Relaxed structures from a DFT study of Cu on Al's site paired with one Al vacancy in Cu3Al (Pmmn)

They can include metastable forms and reference structures, such as a clean host or a free molecule. Learned potentials proposed many of the starting structures, and made any amorphous part.

A periodic cell (Al30Cu97), relaxed in r2SCAN:
127
Lattice="8.3747 0 8.9542 8.3747 0 -8.9542 8.3747 10.2772 0" pbc="T T T"
Cu 10.474 2.575 -7.442
Al 14.657 7.795 -7.447
Cu 8.364 2.563 -5.962
Cu 12.557 2.574 -5.973
Al 12.559 5.143 -5.984
Cu 12.576 7.735 -5.99
Cu 16.74 7.736 -5.983
Cu 16.738 10.265 -5.967
Cu 6.292 1.273 -5.241
Cu 10.465 1.282 -5.227
Cu 10.466 3.856 -5.227
Cu 14.657 3.871 -5.21
Cu 10.477 6.436 -5.208
Cu 14.657 6.43 -5.219
Cu 14.665 9.003 -5.196
Cu 18.84 8.995 -5.209
Cu 8.372 1.272 -3.768
Cu 12.566 6.432 -3.757
Cu 12.561 8.993 -3.758
Cu 16.749 8.994 -3.755
Cu 12.562 1.292 -3.743
Cu 8.371 3.846 -3.748
Cu 12.558 3.85 -3.747
Cu 16.744 6.428 -3.749
Cu 6.284 0.003 -3.007
Cu 10.466 0.001 -3.005
Al 6.28 2.57 -2.98
Al 10.465 2.567 -2.984
Al 14.653 2.572 -2.984
Cu 10.469 5.138 -2.999
Cu 14.653 5.134 -2.982
Al 10.467 7.713 -2.973
Al 14.655 7.702 -2.966
Al 18.84 7.706 -2.977
Al 4.185 0.002 -1.507
Al 12.564 0.001 -1.5
Cu 16.744 2.546 -1.464
Cu 4.181 2.57 -1.481
Cu 8.368 2.568 -1.498
Cu 12.571 2.565 -1.481
Al 8.373 5.144 -1.506
Al 12.56 5.136 -1.503
Al 16.748 5.122 -1.496
Cu 8.371 7.713 -1.478
Cu 12.561 7.706 -1.495
Cu 16.744 7.697 -1.491
Cu 20.939 7.71 -1.497
Al 16.747 10.274 -1.506
Cu 2.082 1.286 -0.715
Cu 6.277 1.281 -0.742
Cu 10.463 1.279 -0.746
Cu 14.661 1.272 -0.707
Cu 14.651 3.832 -0.709
Cu 18.84 3.842 -0.717
Cu 6.279 3.87 -0.735
Cu 10.468 3.856 -0.739
Cu 6.278 6.435 -0.723
Cu 10.464 6.425 -0.73
Cu 14.654 6.4 -0.727
Cu 18.844 6.413 -0.731
Cu 10.473 9.003 -0.735
Cu 14.654 8.993 -0.738
Cu 18.834 8.993 -0.744
Cu 23.028 9.013 -0.724
Cu 4.172 1.296 0.738
Cu 8.374 1.29 0.728
Cu 12.581 1.292 0.73
Cu 12.567 3.841 0.737
Cu 4.184 3.853 0.737
Cu 8.37 3.855 0.729
Cu 8.367 6.437 0.726
Cu 12.561 6.424 0.729
Cu 16.746 6.419 0.734
Cu 20.94 6.436 0.728
Cu 8.367 9.018 0.742
Cu 12.56 8.991 0.728
Cu 16.748 8.985 0.726
Cu 20.935 8.996 0.713
Al 16.71 1.305 0.838
Cu 16.742 3.85 0.75
Cu 2.083 0.009 1.508
Cu 6.28 0.005 1.48
Cu 10.476 0.002 1.479
Al 6.283 2.579 1.496
Al 10.461 2.57 1.499
Cu 14.636 2.55 1.516
Cu 10.462 5.14 1.486
Cu 14.651 5.128 1.502
Cu 18.843 5.126 1.494
Cu 6.283 5.159 1.493
Al 10.466 7.72 1.501
Al 14.655 7.7 1.496
Al 18.838 7.701 1.497
Al 12.598 0.005 2.927
Al 4.19 0.006 2.971
Al 8.378 0 2.964
Cu 8.37 2.575 2.986
Cu 12.573 2.551 2.972
Al 12.556 5.129 2.971
Al 16.751 5.125 2.976
Al 8.376 5.151 2.973
Cu 12.562 7.707 2.981
Cu 16.748 7.701 2.978
Cu 6.281 1.285 3.733
Cu 10.467 1.278 3.739
Cu 14.649 3.847 3.725
Cu 10.47 3.853 3.74
Cu 10.46 6.421 3.739
Cu 14.656 8.997 3.731
Cu 18.845 9.007 3.736
Cu 14.653 6.418 3.751
Cu 8.369 1.291 5.209
Cu 12.566 1.286 5.198
Cu 8.376 3.848 5.214
Cu 12.562 3.845 5.206
Cu 12.557 6.426 5.202
Cu 16.752 6.428 5.205
Cu 12.566 8.988 5.206
Cu 16.745 8.982 5.195
Cu 6.271 0.005 5.958
Cu 10.473 0.006 5.963
Al 10.468 2.568 5.977
Cu 10.466 5.136 5.968
Cu 14.653 5.136 5.96
Al 14.656 7.708 5.975
Al 16.743 10.249 7.408
Al 12.557 5.139 7.452

A periodic cell (Al30Cu97), relaxed in r2SCAN:
127
Lattice="8.3747 0 8.9542 8.3747 0 -8.9542 8.3747 10.2772 0" pbc="T T T"
Al 14.655 7.717 -7.455
Cu 8.38 0.016 -5.993
Cu 8.401 2.549 -5.99
Cu 12.535 2.566 -5.984
Al 12.553 5.121 -5.987
Cu 12.56 7.701 -5.971
Cu 16.743 7.729 -5.975
Cu 6.287 1.273 -5.219
Cu 10.461 1.286 -5.239
Cu 10.465 3.835 -5.243
Cu 14.661 3.86 -5.209
Cu 10.466 6.411 -5.205
Cu 14.652 6.417 -5.215
Cu 14.663 9.005 -5.218
Cu 18.828 9.015 -5.217
Cu 8.38 1.273 -3.771
Cu 8.378 3.837 -3.756
Cu 12.557 3.849 -3.753
Cu 12.556 6.427 -3.751
Cu 16.749 9.002 -3.762
Cu 12.56 1.292 -3.75
Cu 16.748 6.433 -3.749
Cu 12.559 8.989 -3.745
Cu 6.285 0 -3
Al 6.281 2.565 -2.979
Al 10.467 2.566 -2.993
Al 14.656 2.572 -2.975
Cu 10.466 5.138 -2.991
Cu 14.655 5.141 -2.988
Al 10.467 7.71 -2.966
Al 14.655 7.711 -2.981
Al 18.841 7.71 -2.975
Cu 18.84 10.275 -2.996
Al 4.18 0.011 -1.498
Cu 4.178 2.569 -1.471
Cu 8.379 2.565 -1.498
Cu 12.557 2.571 -1.492
Cu 16.757 2.567 -1.466
Al 8.377 5.144 -1.511
Al 12.558 5.146 -1.504
Al 16.755 5.13 -1.5
Cu 8.374 7.72 -1.481
Cu 12.561 7.716 -1.491
Cu 16.748 7.702 -1.494
Cu 20.937 7.702 -1.494
Al 16.751 10.271 -1.504
Al 20.935 10.271 -1.507
Cu 2.09 1.309 -0.7
Cu 6.283 1.28 -0.739
Cu 10.467 1.275 -0.743
Cu 14.651 1.282 -0.736
Cu 18.843 3.835 -0.71
Cu 6.286 3.857 -0.737
Cu 10.465 3.863 -0.74
Cu 14.653 3.857 -0.731
Cu 6.279 6.416 -0.731
Cu 10.467 6.435 -0.724
Cu 14.658 6.415 -0.734
Cu 18.841 6.401 -0.721
Cu 10.467 9.02 -0.718
Cu 14.653 9.001 -0.738
Cu 18.843 8.983 -0.732
Cu 23.034 9.003 -0.731
Cu 4.165 1.303 0.741
Cu 8.374 1.289 0.731
Cu 12.56 1.286 0.733
Cu 4.168 3.837 0.737
Cu 16.772 3.834 0.735
Cu 8.373 3.853 0.731
Cu 12.559 3.851 0.733
Cu 8.378 6.437 0.724
Cu 12.559 6.438 0.73
Cu 16.754 6.409 0.734
Cu 20.932 6.416 0.734
Cu 12.561 9.004 0.734
Cu 16.755 8.975 0.728
Cu 20.931 8.979 0.729
Cu 16.769 1.299 0.753
Cu 8.381 9.014 0.755
Cu 6.29 -0.001 1.487
Cu 14.659 0.003 1.497
Cu 2.087 0.062 1.503
Al 6.277 2.571 1.503
Al 10.466 2.571 1.498
Al 14.659 2.564 1.504
Cu 6.288 5.143 1.492
Cu 10.466 5.148 1.49
Cu 14.652 5.135 1.493
Cu 18.843 5.077 1.495
Al 10.468 7.737 1.509
Al 14.658 7.705 1.496
Al 18.842 7.686 1.507
Cu 18.839 10.272 1.485
Al 4.184 0.016 2.967
Cu 8.377 2.572 2.987
Cu 12.558 2.567 2.988
Al 12.557 5.144 2.976
Al 16.756 5.113 2.966
Al 8.377 5.151 2.975
Cu 12.565 7.718 2.982
Cu 16.749 7.698 2.982
Al 16.752 10.273 2.976
Al 20.928 10.272 2.975
Cu 6.288 1.281 3.742
Cu 10.466 1.28 3.741
Cu 10.467 3.866 3.743
Cu 14.65 3.853 3.743
Cu 10.465 6.438 3.738
Cu 14.658 6.413 3.741
Cu 14.658 8.998 3.738
Cu 18.839 8.986 3.74
Cu 8.379 1.294 5.22
Cu 12.558 1.291 5.215
Cu 12.556 3.848 5.217
Cu 8.379 3.851 5.215
Cu 12.562 6.426 5.207
Cu 16.752 6.423 5.201
Cu 12.556 8.99 5.2
Cu 16.75 8.99 5.213
Cu 6.281 -0.001 5.964
Cu 10.468 0.001 5.961
Al 10.468 2.572 5.985
Cu 10.466 5.145 5.959
Cu 14.657 5.135 5.965
Al 14.656 7.706 5.976
Al 8.38 0.012 7.463
Al 12.557 5.13 7.457

A periodic cell (Al30Cu97), relaxed in r2SCAN:
127
Lattice="8.3747 0 8.9542 8.3747 0 -8.9542 8.3747 10.2772 0" pbc="T T T"
Cu 10.465 2.58 -7.437
Al 14.658 7.724 -7.45
Cu 8.362 0.019 -5.976
Cu 12.555 2.569 -5.975
Al 12.568 5.138 -5.982
Cu 12.559 7.715 -5.978
Cu 16.751 7.731 -5.977
Cu 8.372 2.59 -5.949
Cu 6.288 1.292 -5.247
Cu 10.466 1.279 -5.226
Cu 10.48 3.864 -5.218
Cu 14.659 3.861 -5.215
Cu 10.468 6.428 -5.205
Cu 14.658 6.431 -5.217
Cu 14.661 9.008 -5.215
Cu 18.829 9.005 -5.218
Cu 8.37 1.277 -3.768
Cu 12.56 6.424 -3.75
Cu 12.563 8.987 -3.755
Cu 16.745 8.996 -3.761
Cu 12.562 1.292 -3.745
Cu 8.374 3.849 -3.743
Cu 12.567 3.847 -3.74
Cu 16.75 6.428 -3.747
Cu 10.463 0.001 -3.007
Al 6.281 2.566 -2.992
Al 10.468 2.567 -2.984
Al 14.653 2.57 -2.973
Cu 10.469 5.137 -2.994
Cu 14.656 5.14 -2.996
Al 10.466 7.712 -2.972
Al 14.655 7.706 -2.976
Al 18.841 7.708 -2.982
Cu 14.655 10.274 -3.001
Al 12.563 0.002 -1.506
Cu 4.181 2.564 -1.484
Cu 8.371 2.563 -1.498
Cu 12.573 2.566 -1.472
Cu 16.738 2.552 -1.453
Al 8.372 5.145 -1.504
Al 12.57 5.126 -1.497
Al 16.744 5.12 -1.496
Cu 8.374 7.714 -1.478
Cu 12.559 7.701 -1.495
Cu 16.748 7.697 -1.496
Cu 20.933 7.708 -1.498
Al 12.56 10.272 -1.505
Al 16.745 10.269 -1.509
Cu 2.077 1.283 -0.713
Cu 6.276 1.273 -0.743
Cu 10.468 1.277 -0.744
Cu 14.658 1.28 -0.721
Cu 14.658 3.822 -0.699
Cu 18.849 3.842 -0.724
Cu 6.281 3.858 -0.741
Cu 10.465 3.856 -0.741
Cu 6.279 6.43 -0.73
Cu 10.471 6.418 -0.73
Cu 14.655 6.394 -0.723
Cu 18.838 6.405 -0.732
Cu 10.463 9.005 -0.731
Cu 14.654 8.979 -0.736
Cu 18.843 8.995 -0.741
Cu 23.026 9.007 -0.725
Cu 4.168 1.295 0.737
Cu 8.377 1.287 0.726
Cu 12.59 1.302 0.737
Cu 4.179 3.845 0.736
Cu 8.378 3.848 0.73
Cu 12.579 3.84 0.74
Cu 8.371 6.435 0.724
Cu 12.564 6.419 0.731
Cu 16.745 6.421 0.735
Cu 20.941 6.433 0.726
Cu 8.368 9.029 0.746
Cu 12.561 8.986 0.726
Cu 16.744 8.98 0.721
Cu 20.936 8.998 0.727
Al 16.685 1.38 0.838
Cu 16.755 3.877 0.752
Cu 2.084 0.018 1.503
Cu 10.462 -0.001 1.482
Cu 14.643 0.034 1.509
Al 6.283 2.569 1.494
Al 10.475 2.569 1.499
Cu 6.285 5.14 1.485
Cu 10.46 5.143 1.488
Cu 14.653 5.087 1.499
Cu 18.854 5.134 1.5
Al 10.462 7.724 1.497
Al 14.655 7.692 1.502
Al 18.84 7.702 1.492
Cu 14.654 10.276 1.478
Al 4.19 0.002 2.97
Al 12.56 0.017 2.969
Cu 8.375 2.573 2.983
Cu 12.589 2.57 2.97
Al 12.568 5.125 2.966
Al 16.743 5.125 2.974
Al 8.372 5.152 2.974
Cu 12.557 7.705 2.977
Cu 16.751 7.7 2.974
Al 16.745 10.273 2.964
Cu 6.281 1.283 3.732
Cu 10.46 1.283 3.74
Cu 10.461 3.861 3.743
Cu 14.653 3.85 3.723
Cu 10.47 6.418 3.737
Cu 14.653 6.421 3.748
Cu 14.655 8.99 3.733
Cu 18.843 9.004 3.733
Cu 8.368 1.295 5.209
Cu 12.566 1.293 5.202
Cu 8.369 3.847 5.219
Cu 12.562 3.846 5.205
Cu 12.564 6.424 5.2
Cu 16.746 6.428 5.206
Cu 12.557 8.988 5.199
Cu 16.751 8.983 5.191
Cu 6.271 0 5.947
Cu 10.477 0.006 5.959
Al 10.463 2.569 5.979
Cu 10.469 5.137 5.965
Cu 14.654 5.14 5.965
Al 14.655 7.713 5.983
Al 16.745 10.257 7.402
Al 12.561 5.137 7.452

A periodic cell (Al30Cu97), relaxed in r2SCAN:
127
Lattice="8.3747 0 8.9542 8.3747 0 -8.9542 8.3747 10.2772 0" pbc="T T T"
Al 14.653 7.712 -7.454
Cu 8.373 0.011 -6.005
Cu 8.377 2.569 -5.99
Cu 12.558 2.569 -5.99
Al 12.552 5.12 -5.984
Cu 12.56 7.703 -5.97
Cu 16.743 7.724 -5.977
Al 10.468 1.276 -5.364
Cu 6.287 1.274 -5.218
Cu 10.468 3.83 -5.233
Cu 14.663 3.86 -5.206
Cu 10.468 6.413 -5.205
Cu 14.652 6.417 -5.21
Cu 14.663 9.005 -5.22
Cu 18.842 8.999 -5.234
Cu 8.388 1.288 -3.77
Cu 12.548 1.287 -3.77
Cu 12.56 6.426 -3.751
Cu 16.751 9.005 -3.767
Cu 8.374 3.846 -3.749
Cu 12.561 3.847 -3.75
Cu 16.749 6.435 -3.746
Cu 12.563 8.992 -3.742
Cu 6.289 0.003 -3
Cu 10.469 0.026 -3.024
Al 6.279 2.571 -2.978
Al 14.657 2.57 -2.978
Cu 10.467 5.142 -2.993
Cu 14.655 5.14 -2.984
Al 10.468 7.709 -2.973
Al 14.659 7.712 -2.982
Al 18.843 7.724 -2.982
Al 10.468 2.596 -2.934
Al 4.181 0.009 -1.492
Cu 4.177 2.566 -1.462
Cu 8.371 2.563 -1.49
Cu 12.565 2.563 -1.49
Cu 16.76 2.565 -1.462
Al 8.378 5.139 -1.509
Al 12.558 5.139 -1.509
Al 16.755 5.13 -1.498
Cu 8.37 7.715 -1.486
Cu 12.566 7.715 -1.486
Cu 16.749 7.704 -1.495
Cu 20.936 7.704 -1.495
Al 16.754 10.271 -1.507
Al 20.931 10.271 -1.507
Cu 2.093 1.304 -0.701
Cu 6.282 1.28 -0.738
Cu 10.468 1.274 -0.73
Cu 14.655 1.279 -0.738
Cu 18.843 3.835 -0.706
Cu 6.285 3.858 -0.731
Cu 10.468 3.869 -0.717
Cu 14.651 3.858 -0.731
Cu 6.277 6.417 -0.729
Cu 10.468 6.428 -0.731
Cu 14.66 6.417 -0.73
Cu 18.843 6.406 -0.723
Cu 10.468 9.004 -0.732
Cu 14.655 9.002 -0.737
Cu 18.842 8.991 -0.742
Cu 23.03 9.002 -0.737
Cu 8.374 1.284 0.734
Cu 12.563 1.284 0.734
Cu 4.17 3.84 0.734
Cu 8.373 3.847 0.738
Cu 12.563 3.847 0.738
Cu 16.766 3.839 0.735
Cu 8.374 6.424 0.724
Cu 12.562 6.424 0.723
Cu 16.754 6.414 0.736
Cu 20.932 6.415 0.736
Cu 8.371 8.994 0.742
Cu 12.565 8.995 0.742
Cu 16.756 8.978 0.729
Cu 20.929 8.978 0.728
Cu 4.161 1.296 0.755
Cu 16.774 1.296 0.755
Cu 6.279 0 1.491
Cu 14.657 -0.001 1.492
Al 6.279 2.563 1.502
Al 10.468 2.569 1.508
Al 14.656 2.563 1.502
Cu 6.285 5.138 1.499
Cu 10.468 5.143 1.498
Cu 14.651 5.138 1.498
Cu 18.842 5.08 1.498
Al 10.468 7.714 1.504
Al 14.657 7.712 1.499
Al 18.843 7.688 1.506
Cu 10.467 10.27 1.46
Cu 18.842 10.27 1.488
Cu 4.188 0.011 2.949
Cu 8.373 2.568 2.992
Cu 12.562 2.568 2.991
Al 8.38 5.148 2.981
Al 12.556 5.149 2.98
Al 16.759 5.12 2.971
Cu 12.567 7.725 2.977
Cu 16.75 7.703 2.984
Al 16.754 10.274 2.976
Al 20.93 10.274 2.976
Cu 6.274 1.273 3.736
Cu 10.468 1.281 3.745
Cu 10.468 3.861 3.749
Cu 14.647 3.86 3.748
Cu 10.468 6.432 3.739
Cu 14.657 6.418 3.744
Cu 14.646 9.004 3.733
Cu 18.842 8.989 3.74
Cu 8.377 1.293 5.22
Cu 12.56 1.294 5.22
Cu 8.38 3.852 5.219
Cu 12.555 3.852 5.219
Cu 12.562 6.435 5.207
Cu 16.75 6.427 5.204
Cu 12.559 9.005 5.187
Cu 16.747 8.991 5.212
Cu 6.273 0.003 5.954
Cu 10.468 0.001 5.959
Al 10.468 2.574 5.99
Cu 14.655 5.141 5.97
Cu 10.467 5.152 5.96
Al 14.652 7.712 5.972
Al 8.381 0.009 7.462
Al 12.555 5.13 7.456

A periodic cell (Al30Cu97), relaxed in r2SCAN:
127
Lattice="8.3747 0 8.9542 8.3747 0 -8.9542 8.3747 10.2772 0" pbc="T T T"
Al 10.467 2.569 -7.454
Al 14.656 7.713 -7.451
Cu 8.375 2.569 -5.995
Cu 12.569 2.57 -5.967
Al 12.565 5.138 -5.979
Cu 12.562 7.708 -5.965
Cu 16.75 7.729 -5.978
Cu 16.749 10.274 -6.01
Cu 6.289 1.283 -5.221
Cu 10.461 1.283 -5.22
Cu 10.461 3.854 -5.221
Cu 14.663 3.861 -5.209
Cu 10.455 6.403 -5.209
Cu 14.656 6.427 -5.21
Cu 14.668 9.012 -5.209
Cu 18.83 9.013 -5.21
Cu 8.376 1.281 -3.811
Cu 8.376 3.858 -3.811
Cu 16.75 9.015 -3.758
Cu 12.558 1.296 -3.747
Cu 12.557 3.843 -3.746
Cu 12.554 6.421 -3.742
Cu 16.75 6.449 -3.749
Cu 12.57 8.994 -3.741
Cu 6.301 0.03 -2.984
Cu 10.45 0.03 -2.984
Al 14.652 2.57 -2.972
Cu 10.449 5.108 -2.984
Cu 14.661 5.148 -2.991
Al 10.471 7.693 -2.981
Al 14.654 7.723 -2.981
Al 18.846 7.723 -2.981
Al 6.34 2.569 -2.942
Al 10.41 2.569 -2.941
Al 4.182 0.001 -1.505
Al 12.568 0.001 -1.505
Al 8.375 0.099 -1.521
Cu 4.199 2.569 -1.49
Cu 12.551 2.569 -1.489
Cu 16.75 2.57 -1.478
Al 8.375 5.039 -1.52
Al 12.568 5.138 -1.504
Al 16.75 5.152 -1.503
Cu 8.375 7.681 -1.502
Cu 12.563 7.708 -1.489
Cu 16.75 7.736 -1.502
Cu 20.937 7.708 -1.489
Cu 2.092 1.278 -0.733
Cu 6.284 1.288 -0.723
Cu 10.467 1.287 -0.721
Cu 14.658 1.278 -0.733
Cu 6.283 3.852 -0.722
Cu 10.467 3.851 -0.72
Cu 14.658 3.861 -0.732
Cu 18.841 3.861 -0.733
Cu 6.291 6.406 -0.737
Cu 10.459 6.407 -0.736
Cu 14.66 6.429 -0.736
Cu 18.839 6.43 -0.737
Cu 10.464 8.986 -0.737
Cu 14.665 9.009 -0.736
Cu 18.833 9.011 -0.736
Cu 23.035 8.988 -0.737
Cu 4.182 1.289 0.738
Cu 8.375 1.306 0.723
Cu 12.567 1.288 0.738
Cu 16.749 1.278 0.735
Cu 8.376 3.834 0.723
Cu 4.183 3.851 0.738
Cu 12.568 3.851 0.739
Cu 16.75 3.861 0.736
Cu 8.375 6.404 0.713
Cu 12.557 6.425 0.731
Cu 16.749 6.444 0.73
Cu 20.942 6.425 0.731
Cu 8.375 8.972 0.73
Cu 12.568 8.991 0.731
Cu 16.749 9.012 0.713
Cu 20.932 8.991 0.73
Cu 6.288 0.002 1.492
Cu 10.462 0.001 1.493
Al 6.286 2.57 1.5
Al 10.464 2.569 1.501
Al 14.657 2.569 1.5
Cu 6.288 5.138 1.492
Cu 10.462 5.138 1.493
Cu 14.667 5.143 1.494
Cu 18.832 5.143 1.494
Al 10.469 7.713 1.503
Al 14.656 7.704 1.504
Al 18.843 7.703 1.503
Cu 10.456 10.273 1.492
Cu 23.041 10.273 1.494
Cu 16.75 5.143 2.944
Al 4.19 0.001 2.974
Al 12.559 0 2.974
Cu 8.375 2.57 2.991
Cu 12.556 2.57 2.987
Al 12.559 5.138 2.975
Al 8.375 5.151 2.984
Cu 12.562 7.708 2.99
Cu 16.75 7.688 2.976
Al 16.749 10.265 2.984
Cu 6.288 1.279 3.744
Cu 10.461 1.278 3.745
Cu 10.461 3.86 3.745
Cu 14.664 3.856 3.733
Cu 10.468 6.427 3.744
Cu 14.669 6.403 3.745
Cu 14.656 8.989 3.744
Cu 18.843 8.989 3.745
Cu 8.375 1.286 5.218
Cu 12.567 1.296 5.207
Cu 12.567 3.843 5.208
Cu 8.375 3.854 5.218
Cu 12.57 6.421 5.212
Cu 16.749 6.401 5.197
Cu 12.555 8.995 5.212
Cu 16.75 8.967 5.206
Al 10.473 2.57 5.981
Cu 10.464 5.147 5.963
Cu 14.676 5.107 5.969
Al 14.654 7.694 5.973
Cu 14.662 10.27 5.964
Cu 18.839 10.27 5.963
Al 12.556 5.138 7.449
Al 16.75 10.265 7.451

A periodic cell (Al30Cu97), relaxed in r2SCAN:
127
Lattice="8.3747 0 8.9542 8.3747 0 -8.9542 8.3747 10.2772 0" pbc="T T T"
Al 14.658 7.72 -7.451
Cu 10.448 2.573 -7.446
Cu 8.376 0.004 -5.995
Cu 8.383 2.538 -5.978
Cu 12.556 2.566 -5.973
Al 12.56 5.128 -5.983
Cu 12.554 7.7 -5.975
Cu 16.748 7.729 -5.973
Cu 6.29 1.274 -5.227
Cu 10.457 1.278 -5.234
Cu 10.457 3.846 -5.247
Cu 14.661 3.861 -5.203
Cu 10.46 6.413 -5.211
Cu 14.659 6.424 -5.209
Cu 14.659 9.003 -5.217
Cu 18.835 9.005 -5.211
Cu 8.376 1.269 -3.756
Cu 8.376 3.843 -3.76
Cu 12.558 6.426 -3.752
Cu 16.748 9.004 -3.766
Cu 12.56 1.287 -3.749
Cu 12.56 3.847 -3.747
Cu 16.75 6.433 -3.739
Cu 12.558 8.985 -3.747
Cu 6.282 0.002 -3
Cu 10.468 0.004 -3.003
Al 6.285 2.569 -2.99
Al 10.464 2.568 -2.991
Al 14.654 2.569 -2.967
Cu 10.463 5.13 -3.002
Cu 14.658 5.14 -2.982
Al 10.466 7.704 -2.972
Al 14.658 7.711 -2.976
Al 18.839 7.71 -2.971
Al 4.179 0.004 -1.502
Al 12.57 0.002 -1.502
Cu 4.189 2.57 -1.485
Cu 8.375 2.568 -1.496
Cu 12.554 2.569 -1.491
Al 8.375 5.142 -1.514
Al 12.556 5.143 -1.505
Al 16.751 5.122 -1.457
Cu 8.375 7.718 -1.49
Cu 12.563 7.708 -1.491
Cu 16.75 7.706 -1.489
Cu 20.933 7.703 -1.492
Al 16.749 10.271 -1.502
Cu 16.75 2.579 -1.45
Cu 2.085 1.305 -0.708
Cu 6.282 1.281 -0.741
Cu 10.466 1.278 -0.741
Cu 14.667 1.297 -0.722
Cu 18.827 3.839 -0.706
Cu 6.284 3.861 -0.736
Cu 10.467 3.862 -0.736
Cu 14.663 3.86 -0.727
Cu 6.285 6.422 -0.735
Cu 10.463 6.425 -0.73
Cu 14.663 6.409 -0.729
Cu 18.834 6.399 -0.725
Cu 10.466 9.007 -0.727
Cu 14.654 8.998 -0.738
Cu 18.845 8.994 -0.737
Cu 23.032 9.003 -0.731
Cu 4.179 1.298 0.736
Cu 8.376 1.296 0.733
Cu 12.559 1.289 0.737
Cu 4.173 3.845 0.736
Cu 8.377 3.853 0.734
Cu 12.567 3.853 0.733
Cu 8.375 6.426 0.724
Cu 12.553 6.437 0.729
Cu 16.749 6.415 0.737
Cu 20.94 6.425 0.73
Cu 8.375 8.992 0.746
Cu 12.559 8.998 0.732
Cu 16.751 8.996 0.725
Cu 20.934 8.987 0.729
Cu 16.761 1.315 0.755
Cu 2.082 0.028 1.498
Cu 6.286 0.004 1.485
Cu 14.666 0.012 1.493
Al 6.285 2.575 1.502
Al 10.471 2.574 1.503
Al 14.685 2.591 1.487
Cu 6.284 5.141 1.494
Cu 10.468 5.145 1.496
Cu 14.658 5.143 1.48
Cu 18.828 5.116 1.482
Al 10.464 7.731 1.507
Al 14.656 7.709 1.493
Al 18.841 7.694 1.493
Cu 18.837 10.274 1.487
Al 16.748 5.092 2.928
Al 4.189 0.005 2.97
Cu 8.378 2.574 2.993
Cu 12.559 2.564 2.986
Al 12.556 5.138 2.976
Al 8.376 5.152 2.979
Cu 12.566 7.708 2.981
Cu 16.749 7.697 2.97
Al 16.75 10.272 2.971
Al 20.931 10.274 2.971
Cu 6.286 1.28 3.743
Cu 10.464 1.277 3.745
Cu 14.667 3.854 3.713
Cu 10.464 6.428 3.746
Cu 14.659 6.415 3.738
Cu 14.661 8.996 3.74
Cu 18.839 8.989 3.741
Cu 10.462 3.863 3.753
Cu 8.374 1.285 5.212
Cu 12.56 1.287 5.209
Cu 12.563 3.845 5.209
Cu 8.374 3.852 5.229
Cu 12.56 6.427 5.208
Cu 16.749 6.417 5.19
Cu 12.564 8.988 5.206
Cu 16.752 8.982 5.209
Cu 6.286 0 5.969
Cu 10.463 0 5.972
Al 10.465 2.567 5.988
Cu 10.465 5.135 5.976
Cu 14.66 5.134 5.954
Al 14.658 7.704 5.977
Al 8.377 0.013 7.467
Al 12.562 5.134 7.453
